Relaxed structures: Y3NiZn2Al3

One point defect at a time was put into Y3NiZn2Al3: Y vacancy; He interstitial. The perfect cell has 27 atoms. Its lattice was held, and the atoms relaxed.

Y3NiZn2Al3 (P-62m), relaxed in PBEsol:
{"group": "P-62m", "cell": {"a": 6.915, "c": 4.126}, "sites": [["Al", "3f", 0, 0.7703, 0], ["Ni", "1b", 0, 0, 0.5], ["Y", "3g", 0, 0.4049, 0.5], ["Zn", "2c", "1/3", "2/3", 0]]}

Y3NiZn2Al3 (started in P-62m), relaxed in r2SCAN+rVV10:
{"group": "P31m", "cell": {"a": 6.965, "c": 4.139}, "sites": [["Al", "3c", 0, 0.7722, 0.5001], ["Ni", "1a", 0, 0, 0.0001], ["Y", "3c", 0, 0.4044, 0.9999], ["Zn", "2b", "1/3", "2/3", 0.5]]}

A neutral Y vacancy in Y3NiZn2Al3 (P-62m), 27-atom cell, relaxed in r2SCAN:
26
Lattice="6.98 0 4.1575 -3.49 6.0448 4.1575 -3.49 -6.0448 4.1575" pbc="T T T"
Al 0.792 -1.366 2.097
Al -1.574 0 2.095
Al 0.792 1.366 2.097
Y -1.459 -2.437 4.216
Ni 0.008 0 4.15
Y 2.825 0 4.155
Y -1.459 2.437 4.216
Zn -0.005 -4.153 6.162
Zn 3.49 -2.02 6.225
Al 0.813 -1.37 6.199
Al -1.559 0 6.247
Al 0.813 1.37 6.199
Zn 3.49 2.02 6.225
Zn -0.005 4.153 6.162
Zn -3.553 -1.899 6.32
Zn -3.553 1.899 6.32
Y 2.076 -3.605 8.315
Y -1.396 -2.45 8.259
Ni -6.927 0 8.34
Ni 0.03 0 8.309
Y 2.819 0 8.297
Y -1.396 2.45 8.259
Y 2.076 3.605 8.315
Al 0.8 -1.365 10.417
Al -1.554 0 10.369
Al 0.8 1.365 10.417

A neutral Y vacancy in Y3NiZn2Al3 (P-62m), 27-atom cell, relaxed in PBEsol:
26
Lattice="6.9148 0 4.1258 -3.4574 5.9884 4.1258 -3.4574 -5.9884 4.1258" pbc="T T T"
Ni 0.036 0 0.023
Al 0.791 -1.37 2.072
Al -1.578 0 2.074
Al 0.791 1.37 2.072
Ni 0.011 0 4.117
Y 2.804 0 4.114
Y -1.447 -2.41 4.181
Y -1.447 2.41 4.181
Zn -0.006 -4.111 6.106
Zn -0.006 4.111 6.106
Zn 3.457 -1.996 6.179
Al 0.816 -1.372 6.154
Al -1.558 0 6.211
Al 0.816 1.372 6.154
Zn 3.457 1.996 6.179
Zn -3.515 -1.885 6.278
Zn -3.515 1.885 6.278
Y -1.381 -2.433 8.201
Ni 0.037 0 8.248
Y 2.801 0 8.244
Y -1.381 2.433 8.201
Y 2.051 -3.565 8.25
Y 2.051 3.565 8.25
Al 0.799 -1.366 10.344
Al -1.554 0 10.284
Al 0.799 1.366 10.344

A neutral Y vacancy in Y3NiZn2Al3 (P-62m), 27-atom cell, relaxed in r2SCAN+rVV10:
26
Lattice="6.9647 0 4.1388 -3.4823 6.0316 4.1388 -3.4823 -6.0316 4.1388" pbc="T T T"
Al 0.791 -1.364 2.088
Al -1.575 0 2.085
Al 0.791 1.364 2.088
Ni 0.008 0 4.132
Y 2.824 0 4.134
Y -1.462 -2.431 4.201
Y -1.462 2.431 4.201
Zn -0.007 -4.156 6.113
Zn -0.007 4.156 6.113
Zn 3.482 -2.014 6.197
Al 0.815 -1.368 6.17
Al -1.558 0 6.226
Al 0.815 1.368 6.17
Zn 3.482 2.014 6.197
Zn -3.549 -1.885 6.311
Zn -3.549 1.885 6.311
Y -1.388 -2.451 8.22
Y -1.388 2.451 8.22
Y 2.069 -3.593 8.277
Ni -6.909 0 8.302
Ni 0.035 0 8.271
Y 2.818 0 8.261
Y 2.069 3.593 8.277
Al -1.553 0 10.316
Al 0.799 -1.364 10.371
Al 0.799 1.364 10.371

A neutral He interstitial in Y3NiZn2Al3 (P-62m), 27-atom cell, relaxed in r2SCAN:
28
Lattice="6.98 0 4.1575 -3.49 6.0448 4.1575 -3.49 -6.0448 4.1575" pbc="T T T"
Al 0.819 -1.377 2.106
Al -1.588 0.005 2.111
Al 0.803 1.365 2.087
Ni 0.008 -0.038 4.141
Y 2.858 -0.027 4.149
Ni -3.471 -6.009 4.186
Y -1.42 -2.464 4.153
Y -1.412 2.42 4.176
Al 0.804 1.285 6.111
Zn -0.007 -4.055 6.225
Zn -3.491 -2.046 6.242
Al 0.802 -1.422 6.226
Al -1.583 -0.03 6.243
Zn -3.528 2.015 6.207
Zn 0.004 4.032 6.184
Zn 3.482 -2.015 6.288
Zn 3.469 1.991 6.277
Y 2.055 -3.614 8.318
Y -1.422 -2.507 8.324
Ni -0.037 -0.119 8.306
Y -4.149 -0.017 8.303
Y 2.807 -0.015 8.338
Y -1.461 2.425 8.293
He 0.61 2.488 8.303
Y 2.205 3.754 8.314
Al 0.814 -1.39 10.373
Al -1.584 0.011 10.352
Al 0.796 1.325 10.517

A neutral He interstitial in Y3NiZn2Al3 (P-62m), 27-atom cell, relaxed in PBEsol:
28
Lattice="6.9148 0 4.1258 -3.4574 5.9884 4.1258 -3.4574 -5.9884 4.1258" pbc="T T T"
Al 0.821 -1.379 2.088
Al -1.588 0.003 2.091
Al 0.803 1.365 2.07
Y -1.408 -2.445 4.122
Ni 0.008 -0.038 4.11
Y 2.835 -0.03 4.119
Y -1.398 2.401 4.142
Ni -3.438 -5.956 4.151
Al 0.806 1.293 6.076
Zn 0.005 3.989 6.136
Zn -0.01 -4.019 6.183
Zn -3.457 -2.025 6.195
Zn 3.452 -2.001 6.239
Al 0.802 -1.42 6.178
Al -1.585 -0.028 6.193
Zn -3.489 1.993 6.161
Zn 3.441 1.972 6.222
Ni -0.031 -0.115 8.244
Y -4.105 -0.017 8.241
Y -1.458 2.401 8.235
He 0.572 2.49 8.237
Y 2.037 -3.577 8.255
Y -1.408 -2.483 8.261
Y 2.79 -0.014 8.271
Y 2.183 3.7 8.251
Al 0.816 -1.39 10.297
Al -1.584 0.007 10.28
Al 0.798 1.331 10.425

A neutral He interstitial in Y3NiZn2Al3 (P-62m), 27-atom cell, relaxed in r2SCAN+rVV10:
28
Lattice="6.9647 0 4.1388 -3.4823 6.0316 4.1388 -3.4823 -6.0316 4.1388" pbc="T T T"
Al 0.82 -1.376 2.095
Al -1.588 0.004 2.102
Al 0.804 1.364 2.077
Y -1.417 -2.46 4.133
Ni 0.009 -0.039 4.122
Y 2.854 -0.028 4.13
Ni -3.465 -5.997 4.166
Y -1.408 2.415 4.157
Al 0.805 1.283 6.087
Zn -0.007 -4.046 6.196
Zn -3.482 -2.042 6.216
Al 0.803 -1.422 6.198
Al -1.581 -0.031 6.215
Zn -3.519 2.011 6.178
Zn 0.004 4.024 6.151
Zn 3.473 -2.013 6.261
Zn 3.459 1.986 6.251
Y 2.049 -3.606 8.284
Y -1.418 -2.503 8.288
Ni -0.035 -0.116 8.27
Y -4.138 -0.016 8.263
Y 2.803 -0.016 8.302
Y -1.457 2.42 8.255
He 0.602 2.49 8.259
Y 2.197 3.743 8.279
Al 0.813 -1.388 10.33
Al -1.584 0.011 10.307
Al 0.794 1.326 10.466
